Relaxed surfaces of Ti2Ge (I4/mmm)

Miller indices refer to the conventional cell with roughly a = 3.7 Å, c = 14.3 Å. A slab's termination, or an adsorbate's site, needn't be the most stable one. Unless it was free, the lattice is the bulk crystal's, which may come from another functional.

A (112) slab (24 Ge and 48 Ti atoms), relaxed in r2SCAN:
72
Lattice="9.241 0 0 3.3343 8.6185 0 0 0 28.0597" pbc="T T F"
Ge 10.129 3.775 7.259
Ge 7.176 8.085 7.259
Ti 2.735 1.875 7.802
Ti 9.023 6.184 7.802
Ti 9.004 1.457 7.862
Ti 7.561 3.562 7.862
Ti 6.05 5.766 7.862
Ti 4.607 7.872 7.862
Ge 4.85 3.324 8.231
Ge 11.138 7.633 8.231
Ti 5.778 0.794 8.377
Ti 2.825 5.103 8.377
Ge 1.51 1.035 9.87
Ge 7.798 5.344 9.87
Ti 9.761 3.523 9.965
Ti 6.807 7.832 9.965
Ti 8.131 0.812 10.337
Ti 6.644 2.981 10.337
Ti 5.177 5.121 10.337
Ti 3.691 7.29 10.337
Ti 3.602 2.469 10.651
Ti 9.89 6.778 10.651
Ge 5.494 0.599 10.931
Ge 2.541 4.908 10.931
Ge 8.57 2.707 12.239
Ge 5.617 7.016 12.239
Ti 1.226 0.84 12.488
Ti 7.513 5.149 12.488
Ti 7.424 0.319 12.796
Ti 5.929 2.5 12.796
Ti 4.471 4.628 12.796
Ti 2.976 6.809 12.796
Ti 10.605 4.101 13.163
Ti 7.651 8.411 13.163
Ge 3.281 2.248 13.327
Ge 9.568 6.558 13.327
Ge 0.058 0.04 14.733
Ge 6.346 4.349 14.733
Ti 8.262 2.496 14.896
Ti 5.309 6.805 14.896
Ti 5.155 1.969 15.263
Ti 3.697 4.098 15.263
Ti 11.443 6.279 15.263
Ti 9.984 8.407 15.263
Ti 2.113 1.448 15.572
Ti 8.4 5.757 15.572
Ge 10.297 3.891 15.82
Ge 7.344 8.2 15.82
Ge 7.086 1.689 17.128
Ge 4.132 5.999 17.128
Ti 6.024 4.129 17.409
Ti 12.312 8.438 17.409
Ti 4.449 1.477 17.723
Ti 2.982 3.616 17.723
Ti 10.736 5.786 17.723
Ti 9.27 7.926 17.723
Ti 9.106 3.074 18.094
Ti 6.153 7.384 18.094
Ge 1.829 1.253 18.19
Ge 8.116 5.563 18.19
Ti 6.801 1.495 19.683
Ti 3.848 5.804 19.683
Ge 4.776 3.273 19.829
Ge 11.063 7.582 19.829
Ti 3.576 0.831 20.197
Ti 2.066 3.035 20.197
Ti 9.864 5.141 20.197
Ti 8.353 7.344 20.197
Ti 0.603 0.413 20.257
Ti 6.891 4.723 20.257
Ge 8.738 2.822 20.801
Ge 5.785 7.131 20.801

A (001) slab (16 Ge and 32 Ti atoms), relaxed in r2SCAN:
48
Lattice="7.3871 0 0 -0.002 7.3871 0 0 0 26.954" pbc="T T F"
Ti 3.691 3.692 7.572
Ti 7.384 3.692 7.607
Ti 3.69 7.385 7.607
Ti 7.384 7.386 7.572
Ge 1.845 1.845 7.835
Ge 5.538 1.845 7.835
Ge 1.844 5.539 7.835
Ge 5.537 5.539 7.835
Ti 7.385 1.832 9.888
Ti 3.692 1.858 9.888
Ti 1.857 3.692 9.888
Ti 5.524 3.692 9.888
Ti 3.69 5.525 9.888
Ti 7.384 5.551 9.888
Ti 1.83 7.385 9.888
Ti 5.549 7.386 9.888
Ge 1.844 1.845 11.888
Ge 5.537 1.844 11.892
Ge 1.842 5.537 11.892
Ge 5.537 5.538 11.888
Ti -0.001 -0.001 12.444
Ti 3.692 3.693 12.444
Ti 7.383 3.691 12.435
Ti 3.689 7.384 12.435
Ti 1.845 1.846 14.51
Ti 5.541 1.848 14.519
Ti 1.846 5.541 14.519
Ti 5.538 5.539 14.51
Ge 0 0 15.066
Ge 3.695 0.001 15.062
Ge 0 3.695 15.062
Ge 3.693 3.694 15.066
Ti 1.847 0.013 17.066
Ti 0.013 1.847 17.066
Ti 3.68 1.846 17.066
Ti 1.845 3.681 17.066
Ti 5.539 3.707 17.066
Ti 3.705 5.54 17.066
Ti 7.373 5.54 17.066
Ti 5.538 7.374 17.066
Ge 0 0 19.119
Ge 3.693 0 19.119
Ge -0.001 3.693 19.119
Ge 3.693 3.694 19.119
Ti 5.54 1.847 19.347
Ti 1.845 5.54 19.347
Ti 1.846 1.847 19.382
Ti 5.539 5.54 19.382

A (213) slab (32 Ge and 64 Ti atoms), relaxed in r2SCAN:
96
Lattice="7.6242 0 0 -1.7905 16.4225 0 0 0 27.2003" pbc="T T F"
Ti -0.625 13.833 7.454
Ti 4.212 15.511 7.796
Ge 6.596 1.632 7.933
Ti 5.061 7.524 7.897
Ge 5.765 9.96 7.867
Ti 1.072 0.04 8.003
Ge 1.66 15.262 8.12
Ge 2.602 7.101 8.186
Ti 0.353 8.43 8.301
Ti 0.354 11.016 8.784
Ti 4.242 1.242 9.044
Ti 1.296 2.462 8.989
Ti 3.408 9.476 9.016
Ti 6.108 3.86 9.197
Ti 5.257 12.191 9.157
Ti 1.301 5.167 9.434
Ge 6.658 6.446 9.557
Ge 3.585 3.727 9.69
Ge 2.731 11.959 9.707
Ge 5.749 14.737 9.664
Ti 0.437 13.431 9.777
Ti 4.148 6.319 10.37
Ti 3.216 14.531 10.378
Ti 0.406 15.98 10.436
Ti 6.995 0.781 10.532
Ti 1.35 7.524 10.544
Ti 6.109 8.955 10.497
Ti 1.295 10.07 11.106
Ge -0.019 3.328 11.159
Ge -0.939 11.512 11.153
Ti 2.282 1.992 11.405
Ge 3.649 8.706 11.448
Ge 4.538 0.485 11.466
Ti 5.071 3.063 11.949
Ti 2.206 4.549 11.945
Ti 4.169 11.281 11.965
Ti 1.37 12.555 12.038
Ti -0.604 5.755 12.111
Ti -1.491 13.962 12.146
Ge 0.819 0.099 12.7
Ge -0.087 8.304 12.685
Ti 1.299 15.041 12.76
Ge 4.54 5.493 12.932
Ge 3.643 13.714 12.928
Ti 2.263 6.957 12.968
Ti 5.077 8.024 13.548
Ti 2.208 9.477 13.532
Ti -0.606 10.734 13.635
Ti 4.187 16.249 13.566
Ti 3.164 1.083 13.668
Ti 0.295 2.536 13.653
Ti 3.109 3.603 14.232
Ge 0.832 5.068 14.268
Ge -0.062 13.269 14.273
Ti 2.282 11.941 14.44
Ge 5.459 2.256 14.516
Ge 4.552 10.461 14.501
Ti 5.975 4.805 15.089
Ti 5.072 13.021 15.055
Ti 2.211 14.428 15.162
Ti -0.588 15.701 15.236
Ti 3.166 6.012 15.255
Ti 0.3 7.497 15.251
Ge 0.834 10.076 15.734
Ge 1.723 1.854 15.753
Ti 3.09 8.568 15.796
Ge 5.391 7.233 16.042
Ge 4.52 15.471 16.048
Ti 4.077 0.491 16.095
Ti 6.887 1.605 16.704
Ti 4.022 3.037 16.657
Ti 6.001 9.779 16.669
Ti 1.224 4.241 16.83
Ti 3.175 11.003 16.764
Ti 0.365 12.452 16.823
Ti 3.144 13.552 17.423
Ge 1.787 6.834 17.511
Ge 5.456 12.245 17.537
Ge 0.85 15.024 17.494
Ge 6.338 4.115 17.643
Ti 4.07 5.393 17.766
Ti 6.887 6.701 18.003
Ti 5.948 14.792 18.044
Ti 1.963 1.084 18.184
Ti 4.077 8.097 18.212
Ti 1.129 9.318 18.156
Ti 3.227 15.967 18.417
Ti 5.018 2.131 18.899
Ge 2.77 3.459 19.015
Ge 1.922 11.72 19.081
Ti 4.3 10.52 19.197
Ge 7.231 0.601 19.333
Ti 0.31 3.037 19.304
Ge 6.4 8.928 19.268
Ti -0.631 11.471 19.405
Ti 4.206 13.149 19.747

A (312) slab (40 Ge and 80 Ti atoms), relaxed in r2SCAN:
120
Lattice="11.8321 0 0 5.215 14.3255 0 0 0 25.5894" pbc="T T F"
Ge 9.714 4.443 7.303
Ge 12.322 11.606 7.303
Ti 11.232 0.983 7.606
Ti 13.839 8.146 7.606
Ti 7.061 4.346 7.656
Ti 9.669 11.509 7.656
Ti 2.832 1.733 7.768
Ge 4.507 3.661 7.751
Ti 5.439 8.895 7.768
Ge 7.114 10.824 7.751
Ti 11.084 6.539 8.025
Ti 13.692 13.702 8.025
Ti 4.128 6.239 8.449
Ti 6.736 13.402 8.449
Ge 6.734 6.788 8.477
Ge 9.342 13.951 8.477
Ti 8.792 2.426 8.624
Ti 11.399 9.589 8.624
Ti 11.647 3.614 8.812
Ti 14.255 10.777 8.812
Ge 13.342 5.624 8.851
Ge 15.95 12.787 8.851
Ti 5.608 1.686 9.071
Ti 8.215 8.849 9.071
Ge 1.16 1.532 9.661
Ti 8.78 5.539 9.713
Ge 3.768 8.695 9.661
Ti 11.387 12.702 9.713
Ti 5.673 4.713 9.919
Ti 8.28 11.876 9.919
Ti 10.398 0.942 9.967
Ti 2.838 3.589 10.005
Ti 13.005 8.105 9.967
Ti 5.445 10.751 10.005
Ge 7.696 0.488 10.187
Ge 10.304 7.65 10.187
Ge 10.108 3.511 10.841
Ge 12.715 10.674 10.841
Ti 3.263 0.448 10.919
Ti 5.87 7.61 10.919
Ti 7.478 3.061 10.972
Ti 3.05 6.476 10.955
Ti 10.085 10.223 10.972
Ti 5.657 13.638 10.955
Ti 11.762 5.589 11.192
Ti 14.37 12.752 11.192
Ge 4.859 2.512 11.375
Ge 7.467 9.675 11.375
Ti 12.219 2.397 12.041
Ge 7.266 5.579 11.957
Ti 14.827 9.559 12.041
Ge 9.873 12.742 11.957
Ti 9.118 1.462 12.257
Ti 4.635 5.01 12.339
Ti 11.725 8.624 12.257
Ti 7.243 12.172 12.339
Ti 6.258 0.446 12.407
Ge 1.997 4.441 12.45
Ti 8.865 7.609 12.407
Ge 4.604 11.603 12.45
Ge 1.763 0.4 13.139
Ge 4.371 7.563 13.139
Ti 9.334 4.395 13.182
Ti 11.942 11.558 13.182
Ti 6.474 3.379 13.333
Ti 13.564 6.994 13.251
Ti 9.082 10.542 13.333
Ti 16.172 14.157 13.251
Ti 3.373 2.444 13.548
Ti 5.981 9.607 13.548
Ge 10.934 6.425 13.632
Ge 13.541 13.587 13.632
Ge 10.733 2.329 14.214
Ge 13.34 9.492 14.214
Ti 6.437 6.415 14.397
Ti 9.045 13.578 14.397
Ti 8.114 1.78 14.617
Ti 3.318 5.528 14.634
Ti 10.722 8.943 14.617
Ti 5.925 12.691 14.634
Ge 5.485 1.33 14.748
Ti 12.329 4.393 14.67
Ge 8.092 8.492 14.748
Ti 14.937 11.556 14.67
Ge 7.896 4.353 15.402
Ge 10.504 11.516 15.402
Ti 0.922 1.252 15.584
Ti 5.194 3.899 15.623
Ti 3.53 8.415 15.584
Ti 7.802 11.062 15.623
Ti 9.919 0.127 15.67
Ti 12.527 7.29 15.67
Ge 2.6 3.309 15.929
Ti 9.42 6.465 15.876
Ge 5.207 10.472 15.929
Ti 12.027 13.627 15.876
Ti 9.984 3.155 16.519
Ti 12.592 10.317 16.519
Ge 4.857 6.38 16.738
Ge 7.465 13.542 16.738
Ti 3.945 1.227 16.777
Ti 6.552 8.39 16.777
Ti 6.8 2.415 16.965
Ti 9.408 9.577 16.965
Ge 11.465 5.215 17.112
Ti 2.239 5.765 17.14
Ge 14.073 12.378 17.112
Ti 4.847 12.928 17.14
Ti 7.115 5.465 17.564
Ti 9.723 12.627 17.564
Ge 11.086 1.18 17.839
Ti 12.76 3.108 17.822
Ge 13.693 8.343 17.839
Ti 15.368 10.271 17.822
Ti 8.531 0.495 17.934
Ti 11.138 7.658 17.934
Ti 4.361 3.858 17.984
Ti 6.968 11.021 17.984
Ge 5.878 0.398 18.286
Ge 8.485 7.56 18.286

A (114) slab (24 Ge and 48 Ti atoms), relaxed in r2SCAN:
72
Lattice="9.241 0 0 2.949 10.0205 0 0 0 26.1379" pbc="T T F"
Ge 3.817 1.642 7.543
Ge 5.292 6.652 7.543
Ti 4.137 4.266 7.58
Ti 5.611 9.276 7.58
Ti 7.281 4.818 7.672
Ti 8.755 9.829 7.672
Ge 9.018 2.801 7.832
Ge 10.493 7.811 7.832
Ti 6.398 2.429 7.925
Ti 7.872 7.439 7.925
Ti 8.556 0.237 8.45
Ti 10.03 5.247 8.45
Ti 1.756 2.218 9.399
Ti 3.23 7.229 9.399
Ge 2.897 4.596 9.811
Ti 5.582 5.002 9.772
Ge 4.372 9.606 9.811
Ti 7.057 10.012 9.772
Ti 4.709 2.562 9.992
Ti 6.183 7.572 9.992
Ge 6.67 0.765 10.061
Ge 8.144 5.775 10.061
Ti 7.883 3.127 10.338
Ti 9.357 8.137 10.338
Ti 8.752 0.147 11.569
Ti 10.226 5.158 11.569
Ge 9.929 2.521 11.868
Ge 11.403 7.532 11.868
Ti 2.67 0.661 11.952
Ti 4.144 5.671 11.952
Ti 3.295 3.165 12.092
Ge 5.966 3.674 12.123
Ti 4.77 8.175 12.092
Ge 7.441 8.685 12.123
Ti 5.64 1.042 12.486
Ti 7.114 6.052 12.486
Ti 8.029 3.099 13.652
Ti 9.504 8.109 13.652
Ge 7.702 0.467 14.015
Ti 1.132 0.976 14.046
Ge 9.177 5.477 14.015
Ti 2.607 5.987 14.046
Ti 1.758 3.48 14.186
Ti 3.233 8.49 14.186
Ge 3.74 1.62 14.269
Ge 5.214 6.63 14.269
Ti 4.917 3.994 14.569
Ti 6.392 9.004 14.569
Ti 5.786 1.014 15.8
Ti 7.26 6.024 15.8
Ti 8.96 1.579 16.146
Ge 6.999 3.376 16.077
Ti 10.435 6.59 16.146
Ge 8.474 8.386 16.077
Ge 3.005 4.556 16.327
Ge 4.48 9.566 16.327
Ti 9.561 4.15 16.366
Ti 11.036 9.16 16.366
Ti 2.672 1.923 16.739
Ti 4.147 6.933 16.739
Ti 5.113 3.904 17.688
Ti 6.587 8.915 17.688
Ti 7.271 1.712 18.213
Ti 8.746 6.723 18.213
Ge 4.651 1.34 18.306
Ge 6.125 6.351 18.306
Ti 7.862 4.333 18.466
Ti 9.337 9.343 18.466
Ge 9.852 2.499 18.595
Ti 1.766 4.885 18.558
Ge 11.326 7.509 18.595
Ti 3.24 9.896 18.558

A (1 1 12) slab (40 Ge and 80 Ti atoms, net moment 3.7 μB), relaxed in r2SCAN:
120
Lattice="10.4455 0 0 -2.609 17.2315 0 0 0 28.0168" pbc="T T F"
Ti 7.821 13.347 7.635
Ti 2.597 13.352 7.669
Ge -0.032 13.706 7.784
Ge 5.2 13.705 7.789
Ti 0.002 11.066 8.633
Ti 5.233 11.077 8.605
Ge 2.624 11.078 8.848
Ge 7.831 11.084 8.855
Ti 1.203 15.736 9.132
Ti 6.429 15.731 9.133
Ti -1.508 15.479 9.27
Ti 3.721 15.483 9.282
Ti 2.614 8.574 9.684
Ti 7.835 8.593 9.706
Ge 0.001 8.69 9.918
Ge 5.224 8.712 9.91
Ti 1.452 13.284 10.125
Ti 6.66 13.264 10.115
Ti -1.199 13.029 10.222
Ti 4.024 13.043 10.235
Ge 5.155 0.369 10.378
Ge 10.381 0.371 10.374
Ti -0.007 6.168 10.815
Ti 5.218 6.186 10.82
Ge 2.604 6.255 11.016
Ge 7.835 6.256 11.013
Ti 2.521 0.337 11.071
Ti 7.744 0.341 11.072
Ti 1.221 10.823 11.206
Ti 6.442 10.831 11.23
Ti -1.413 10.604 11.308
Ti 3.813 10.608 11.296
Ge 0.006 15.064 11.493
Ge 5.233 15.066 11.5
Ti 7.833 3.695 11.845
Ti 2.613 3.7 11.85
Ti 2.615 15.354 12.007
Ti 7.838 15.357 12.003
Ge -0.003 3.897 12.172
Ge 5.221 3.896 12.172
Ti 1.425 8.436 12.265
Ti 6.648 8.438 12.259
Ti -1.203 8.217 12.38
Ti 4.019 8.218 12.37
Ge 2.617 12.732 12.538
Ge 7.843 12.739 12.538
Ti 0.017 1.289 12.794
Ti 5.238 1.287 12.796
Ti 0.011 12.935 13.075
Ti 5.231 12.933 13.077
Ge 2.624 1.536 13.346
Ge 7.849 1.536 13.347
Ti 1.176 6.037 13.386
Ti 6.399 6.036 13.383
Ti 3.771 5.817 13.51
Ti 8.994 5.816 13.51
Ge 0.009 10.335 13.598
Ge 5.23 10.332 13.603
Ti -0.009 16.159 13.895
Ti 5.214 16.157 13.897
Ti 2.623 10.575 14.122
Ti 7.846 10.578 14.12
Ge 2.605 16.4 14.419
Ge 7.829 16.402 14.414
Ti 1.452 3.686 14.506
Ti 6.674 3.687 14.507
Ti 4.046 3.466 14.631
Ti 9.27 3.467 14.634
Ge 2.598 7.967 14.671
Ge 7.819 7.967 14.67
Ti 2.602 13.8 14.942
Ti 7.828 13.801 14.94
Ti -0.015 8.216 15.221
Ti 5.206 8.214 15.223
Ge -0.003 14.003 15.479
Ge 5.216 13.996 15.479
Ti 1.204 1.285 15.647
Ti 6.425 1.286 15.637
Ti 3.798 1.067 15.752
Ti 9.02 1.065 15.757
Ge 0.002 5.607 15.845
Ge 5.226 5.606 15.844
Ti -0.001 11.38 16.01
Ti 5.221 11.378 16.014
Ti 2.61 5.803 16.166
Ti 7.835 5.808 16.171
Ge 2.608 11.67 16.523
Ge 7.827 11.668 16.517
Ti -1.199 16.126 16.72
Ti 4.027 16.13 16.709
Ti 1.392 15.912 16.811
Ti 6.617 15.904 16.787
Ti 2.701 9.166 16.946
Ti 7.924 9.162 16.945
Ge 2.619 3.248 17.001
Ge 7.834 3.247 17.003
Ti 0.005 3.317 17.197
Ti 5.23 3.335 17.202
Ge 0.068 9.134 17.639
Ge 5.287 9.132 17.643
Ti -1.41 13.691 17.782
Ti 3.812 13.705 17.795
Ti 1.162 13.45 17.892
Ti 6.399 13.471 17.901
Ge -0.002 0.791 18.106
Ge 5.222 0.813 18.099
Ti 2.609 0.929 18.332
Ti 7.833 0.91 18.311
Ti -1.107 11.251 18.735
Ti 4.121 11.255 18.746
Ti 1.411 10.999 18.885
Ti 6.63 11.004 18.884
Ge -0.01 15.656 19.169
Ge 5.228 15.65 19.162
Ti 2.612 15.668 19.384
Ti 7.826 15.657 19.412
Ge 2.645 13.029 20.233
Ge 7.859 13.029 20.228
Ti 0.017 13.382 20.348
Ti 5.239 13.388 20.381

A (118) slab (32 Ge and 64 Ti atoms), relaxed in r2SCAN:
96
Lattice="10.4455 0 0 2.6138 12.6675 0 0 0 27.7611" pbc="T T F"
Ti 2.623 7.343 7.637
Ti 7.845 7.343 7.637
Ge 5.246 7.683 7.719
Ge 10.468 7.683 7.719
Ti 4.033 9.943 8.673
Ti 9.255 9.943 8.672
Ti 6.688 9.705 8.853
Ti 11.91 9.705 8.853
Ti 5.208 5.26 9.001
Ti 10.431 5.26 9
Ge 2.599 5.322 9.236
Ge 7.822 5.322 9.236
Ge 2.606 11.99 9.555
Ge 7.83 11.991 9.555
Ti 3.767 7.685 10.075
Ti 8.99 7.685 10.075
Ti 6.418 7.476 10.239
Ti 11.641 7.477 10.239
Ti 5.239 12.06 10.244
Ti 10.463 12.059 10.244
Ti 2.617 2.946 10.456
Ti 7.84 2.946 10.456
Ge 5.227 3.183 10.691
Ge 10.45 3.184 10.691
Ge 5.214 9.691 11.114
Ge 10.436 9.691 11.114
Ti 3.996 5.456 11.607
Ti 9.219 5.456 11.607
Ti 2.601 10.076 11.551
Ti 7.824 10.076 11.551
Ti 1.399 5.302 11.719
Ti 6.622 5.302 11.719
Ti 5.237 0.692 11.759
Ti 10.461 0.692 11.759
Ge 2.617 1.021 12.252
Ge 7.84 1.021 12.252
Ge 2.605 7.595 12.555
Ge 7.828 7.595 12.555
Ti 3.836 3.296 13.066
Ti 9.058 3.296 13.065
Ti 5.212 7.884 13.05
Ti 10.435 7.884 13.05
Ti 1.247 3.179 13.167
Ti 6.469 3.179 13.167
Ti 5.221 11.216 13.258
Ti 10.443 11.216 13.258
Ge 2.614 11.553 13.724
Ge 7.836 11.553 13.724
Ge 5.223 5.424 14.037
Ge 10.445 5.424 14.037
Ti 2.616 5.761 14.503
Ti 7.839 5.761 14.503
Ti 3.976 1.13 14.594
Ti 9.199 1.13 14.594
Ti 1.387 1.013 14.696
Ti 6.61 1.013 14.695
Ti 2.624 9.092 14.711
Ti 7.847 9.092 14.711
Ge 5.232 9.381 15.206
Ge 10.454 9.381 15.206
Ge 2.606 3.288 15.51
Ge 7.828 3.288 15.509
Ti 5.208 3.617 16.002
Ti 10.43 3.617 16.002
Ti 6.437 11.674 16.042
Ti 11.66 11.674 16.042
Ti 5.235 6.901 16.21
Ti 10.458 6.9 16.21
Ti 3.84 11.52 16.154
Ti 9.063 11.52 16.154
Ge 2.623 7.286 16.647
Ge 7.846 7.286 16.647
Ge 5.218 1.126 17.07
Ge 10.441 1.125 17.07
Ti 2.606 1.363 17.305
Ti 7.828 1.363 17.305
Ti 2.597 4.917 17.517
Ti 7.82 4.917 17.517
Ti 6.641 9.5 17.523
Ti 11.864 9.5 17.523
Ti 4.069 9.292 17.686
Ti 9.292 9.292 17.687
Ge 5.229 4.986 18.206
Ge 10.453 4.986 18.206
Ge 5.237 11.654 18.525
Ge 10.46 11.654 18.525
Ti 2.628 11.716 18.761
Ti 7.851 11.716 18.76
Ti 6.371 7.271 18.908
Ti 11.594 7.272 18.908
Ti 3.804 7.033 19.089
Ti 9.026 7.034 19.088
Ge 2.591 9.294 20.042
Ge 7.813 9.293 20.042
Ti 5.214 9.634 20.124
Ti 10.437 9.634 20.124

A (116) slab (24 Ge and 48 Ti atoms, net moment 7.3 μB), relaxed in r2SCAN:
72
Lattice="10.4483 0 0 0 10.6129 0 0 0 25.5082" pbc="T T F"
Ti 0 4.228 7.617
Ti 5.224 4.21 7.636
Ge 2.618 4.582 7.633
Ge 7.831 4.582 7.633
Ti 1.302 6.851 8.386
Ti 3.982 6.851 8.386
Ti 6.466 6.851 8.386
Ti 9.147 6.851 8.386
Ge 0 9.107 8.838
Ge 5.224 9.133 8.863
Ti 2.603 2.315 9.219
Ti 7.846 2.315 9.219
Ge 0 2.49 9.495
Ge 5.224 2.48 9.503
Ti 2.599 9.306 9.532
Ti 7.85 9.306 9.532
Ti 1.286 4.833 10.08
Ti 3.929 4.832 10.085
Ti 6.519 4.832 10.085
Ti 9.163 4.833 10.08
Ge 2.62 7.073 10.723
Ge 7.828 7.073 10.723
Ti 0 0.163 10.85
Ti 5.224 0.155 10.873
Ti 0 7.509 11.111
Ti 5.224 7.517 11.113
Ge 2.609 0.606 11.268
Ge 7.839 0.606 11.268
Ti 1.295 2.89 11.883
Ti 3.92 2.886 11.882
Ti 6.529 2.886 11.882
Ti 9.154 2.89 11.883
Ge 5.224 5.194 12.444
Ge 0 5.199 12.452
Ti 2.611 8.911 12.606
Ti 7.837 8.911 12.606
Ti 2.611 5.556 12.903
Ti 7.837 5.556 12.903
Ge 0 9.268 13.056
Ge 5.224 9.273 13.064
Ti 1.295 0.964 13.625
Ti 3.92 0.968 13.626
Ti 6.529 0.968 13.626
Ti 9.154 0.964 13.625
Ge 2.609 3.248 14.24
Ge 7.839 3.248 14.24
Ti 0 6.958 14.397
Ti 5.224 6.95 14.395
Ti 5.224 3.699 14.636
Ti 0 3.691 14.658
Ge 2.62 7.394 14.785
Ge 7.828 7.394 14.785
Ti 1.286 9.634 15.428
Ti 3.929 9.635 15.423
Ti 6.519 9.635 15.423
Ti 9.163 9.634 15.428
Ge 0 1.364 16.013
Ge 5.224 1.374 16.005
Ti 2.599 5.161 15.976
Ti 7.85 5.161 15.976
Ti 2.603 1.539 16.289
Ti 7.846 1.539 16.289
Ge 5.224 5.334 16.645
Ge 0 5.36 16.67
Ti 1.302 7.616 17.123
Ti 3.982 7.616 17.123
Ti 6.466 7.616 17.123
Ti 9.147 7.616 17.123
Ge 2.618 9.885 17.875
Ge 7.831 9.885 17.875
Ti 0 10.239 17.891
Ti 5.224 10.256 17.872

A (110) slab (16 Ge and 32 Ti atoms, net moment 4.8 μB), relaxed in r2SCAN with the first 20 atoms held:
48
Lattice="7.6242 0 0 -3.5809 9.8125 0 0 0 25.1483" pbc="T T F"
Ti 2.389 0.87 11.257
Ge 4.859 1.77 11.257
Ge 0.975 3.136 11.257
Ti 3.445 4.036 11.257
Ti 0.598 5.777 11.257
Ge 3.068 6.676 11.257
Ge -0.815 8.043 11.257
Ti 1.654 8.942 11.257
Ti 7.171 1.238 12.574
Ti -1.337 3.669 12.574
Ti 5.381 6.144 12.574
Ti -3.128 8.575 12.574
Ge 1.868 0.682 13.869
Ti 4.337 1.581 13.869
Ti 1.497 3.325 13.869
Ge 3.966 4.224 13.869
Ge 0.078 5.588 13.869
Ti 2.547 6.488 13.869
Ti -0.294 8.231 13.869
Ge 2.175 9.131 13.869
Ti -1.238 3.431 7.562
Ti 5.154 6.736 7.603
Ge 1.892 0.693 8.524
Ge 3.982 4.252 8.48
Ge 0.02 5.597 8.484
Ge 2.19 9.119 8.522
Ti 4.322 1.55 8.805
Ti 1.519 3.335 8.794
Ti 2.471 6.484 8.818
Ti -0.231 8.284 8.811
Ti -0.452 1.249 9.714
Ti -3.127 8.59 9.754
Ti -1.35 3.698 9.969
Ti 5.381 6.127 9.956
Ti 7.159 1.25 15.192
Ti -3.11 8.547 15.168
Ti 6.261 3.695 15.312
Ti -2.224 6.145 15.319
Ti 3.345 4.007 16.294
Ti 0.687 5.815 16.293
Ti 2.35 0.872 16.382
Ti 1.694 8.949 16.379
Ge 4.805 1.783 16.576
Ge 0.942 3.163 16.59
Ge 3.099 6.658 16.583
Ge -0.773 8.042 16.571
Ti 7.12 1.292 17.732
Ti -3.102 8.572 17.665
